Relaxed structures: R-3m Th3N4(0001) on Cmc21 Rb2Se3(110)

4 cells of Th3N4(0001) on 1 of Rb2Se3(110), with [10-10] along [1-10]; the film is strained by +1.8% and −0.5% in the plane and −0.6% along its normal. The learned potential PET-MAD placed the film on the substrate, for up to three pairs of terminations. DFT then relaxed up to 6 Å on each side of the interface, with the rest of the substrate held and the rest of the film rigid, and the same atoms of each slab alone.

The interface (32 N, 16 Rb, 24 Se and 24 Th atoms), relaxed in r2SCAN+rVV10:
96
Lattice="6.6706 0 0 0 7.8804 0 0 0 56" pbc="T T F"
Se 2.038 0.954 6.609
Rb 5.361 0.151 6.765
Se 0.811 2.461 7.961
Rb 1.753 6.047 8.713
Se 5.128 5.167 8.783
Se 0.154 1.2 9.872
Rb 3.538 2.198 9.892
Se 4.53 6.537 10.65
Se 2.99 5.165 11.872
Rb 6.354 3.94 11.994
Rb 1.05 0 12.98
Se 4.414 1.224 13.102
Se 2.891 2.616 14.309
Rb 3.892 6.161 15.032
Se 0.61 5.165 15.171
Se 2.225 1.224 16.135
Rb 5.613 2.221 16.274
Se 6.615 6.556 16.997
Se 5.091 5.165 18.203
Rb 1.785 3.94 18.325
Rb 3.151 0 19.311
Se 6.515 1.224 19.433
Se 4.992 2.616 20.64
Rb 5.993 6.161 21.363
Se 2.711 5.165 21.502
Se 4.327 1.224 22.466
Rb 1.044 2.221 22.605
Se 2.045 6.556 23.328
Se 0.522 5.165 24.534
Rb 3.886 3.94 24.656
Rb 5.252 0 25.642
Se 1.946 1.224 25.764
Se 0.489 2.635 27.026
Rb 1.399 6.233 27.621
Se 4.682 4.997 27.691
Se 6.472 1.203 28.819
Rb 3.174 2.051 29.373
Se 4.267 6.526 29.444
Rb 6.613 4.282 30.414
Se 3.377 5.38 31.446
N 3.173 1.286 33.074
N 6.55 3.267 33.127
N 6.528 7.183 33.252
Th 4.287 7.242 33.724
Th 0.95 1.294 33.795
Th 4.329 3.137 33.815
Th 0.861 5.223 33.926
N 3.172 5.161 34.033
N 5.379 1.346 35.433
N 2.019 3.044 35.635
N 5.635 5.194 35.66
N 2.053 7.301 35.662
Th 3.266 5.221 36.667
Th 3.193 1.268 36.82
Th 6.587 3.232 36.846
Th 6.596 7.159 36.828
N 1.021 1.265 37.974
N 4.356 3.235 37.974
N 1.021 5.205 37.974
N 4.356 7.175 37.974
Th 5.491 1.265 39.816
Th 2.156 3.236 39.816
Th 5.491 5.206 39.816
Th 2.156 7.176 39.816
N 3.243 1.265 40.376
N 6.579 3.235 40.376
N 3.243 5.205 40.376
N 6.579 7.175 40.376
N 5.479 1.263 42.258
N 2.144 3.233 42.258
N 5.479 5.203 42.258
N 2.144 7.173 42.258
Th 3.229 1.264 42.821
Th 6.564 3.234 42.821
Th 3.229 5.204 42.821
Th 6.564 7.175 42.821
N 1.028 1.26 44.658
N 4.364 3.231 44.658
N 1.028 5.201 44.658
N 4.364 7.171 44.658
Th 5.522 1.244 45.838
Th 2.187 3.215 45.838
Th 5.522 5.185 45.838
Th 2.187 7.155 45.838
N 3.247 1.265 47.026
N 6.582 3.235 47.026
N 3.247 5.205 47.026
N 6.582 7.175 47.026
Th 1.232 1.239 48.863
Th 4.568 3.209 48.863
Th 1.232 5.179 48.863
Th 4.568 7.15 48.863
N 5.636 1.244 49.411
N 2.301 3.214 49.411
N 5.636 5.184 49.411
N 2.301 7.154 49.411

The strained slab of R-3m Th3N4(0001) alone (32 N and 24 Th atoms), relaxed in r2SCAN+rVV10:
56
Lattice="6.6706 0 0 0 7.8804 0 0 0 30.24" pbc="T T F"
N 3.237 1.3 7.095
N 6.572 3.271 7.095
N 3.237 5.241 7.095
N 6.572 7.211 7.096
Th 0.984 1.3 7.613
Th 4.32 3.269 7.613
Th 0.984 5.24 7.613
Th 4.32 7.21 7.613
N 5.527 1.304 9.425
N 2.192 3.273 9.425
N 5.528 5.244 9.425
N 2.192 7.214 9.425
Th 3.296 1.303 10.595
Th 6.631 3.273 10.595
Th 3.296 5.244 10.595
Th 6.631 7.214 10.595
N 1.091 1.303 11.778
N 4.426 3.273 11.778
N 1.091 5.243 11.778
N 4.426 7.213 11.778
Th 5.56 1.303 13.62
Th 2.225 3.274 13.62
Th 5.56 5.244 13.62
Th 2.225 7.214 13.62
N 3.313 1.303 14.181
N 6.648 3.273 14.181
N 3.313 5.243 14.181
N 6.648 7.213 14.181
N 5.548 1.301 16.063
N 2.213 3.271 16.063
N 5.548 5.241 16.063
N 2.213 7.211 16.063
Th 3.298 1.302 16.625
Th 6.633 3.272 16.625
Th 3.298 5.242 16.625
Th 6.633 7.213 16.625
N 1.098 1.298 18.462
N 4.433 3.269 18.462
N 1.098 5.239 18.462
N 4.433 7.209 18.462
Th 5.591 1.282 19.642
Th 2.256 3.253 19.642
Th 5.591 5.223 19.642
Th 2.256 7.193 19.642
N 3.316 1.303 20.83
N 6.651 3.273 20.83
N 3.316 5.243 20.83
N 6.651 7.213 20.83
Th 1.302 1.277 22.667
Th 4.637 3.247 22.667
Th 1.302 5.218 22.667
Th 4.637 7.188 22.667
N 5.706 1.282 23.215
N 2.37 3.252 23.215
N 5.706 5.222 23.215
N 2.37 7.192 23.215
